Crystal record: NaSn2AsBr2 (P-6m2)

NaSn2AsBr2 was built from KSn2AsBr2 (P-6m2; itself a randomly generated crystal) by replacing K by Na.

Method
Structure relaxed by PBEsol in the program GPAW. Relaxed separately: the machine-learned potential SevenNet-l3i5.

Computing times, on virtual CPUs of a shared server
Method | k-points | One run
PBEsol (GPAW) | 10×10×3 | 83 s on 2 CPUs
SevenNet-l3i5 | n/a | under 1 s on 1 CPU
One run is the wall time to compute the 6-atom cell from scratch, at fixed geometry with those k-points, plus any analysis of its bands, orbitals and charges, which differs between methods.

A machine-learned potential finds that this structure, once disturbed, distorts and gains at least 32 meV per atom. The density of states is a broadened average over interpolated bands, and can be 20% or more from the value at the Fermi level itself. The formation energy's elemental references include the Br2 molecule.

Structure
The crystal is hexagonal (P-6m2). Its primitive cell in JSON:
{"lattice_angstrom": [[4.046, 0.0, 0.0], [-2.023, 3.5039, 0.0], [0.0, 0.0, 11.6596]], "species": ["Na", "As", "Br", "Br", "Sn", "Sn"], "fractional": [[0.6667, 0.3333, 0.5], [0.3333, 0.6667, 0.0], [0.0, 0.0, 0.6576], [0.0, 0.0, 0.3424], [0.6667, 0.3333, 0.8536], [0.6667, 0.3333, 0.1464]]}

Stability
At 0 K, PBEsol finds no imaginary vibration at the zone centre, though SevenNet-l3i5 finds it unstable, with imaginary vibration in a supercell of 24 atoms (down to 33i cm⁻¹).

Properties
Formation energy (eV/atom): PBEsol gives −0.735, SevenNet-l3i5 gives −0.721
Volume per atom (Å³): PBEsol gives 27.55, SevenNet-l3i5 gives 29.93
Bulk modulus (GPa): PBEsol gives 33, SevenNet-l3i5 gives 27
Density of states at E_F (states/eV per atom): PBEsol gives 0.13
Shear modulus (GPa): PBEsol gives 14, SevenNet-l3i5 gives 8
Debye temperature from elasticity (K): PBEsol gives 182, SevenNet-l3i5 gives 144
Highest phonon at Γ (cm⁻¹): PBEsol gives 175, SevenNet-l3i5 gives 143

It has no band gap in PBEsol, and the states at the Fermi level are mainly Sn p and Br p.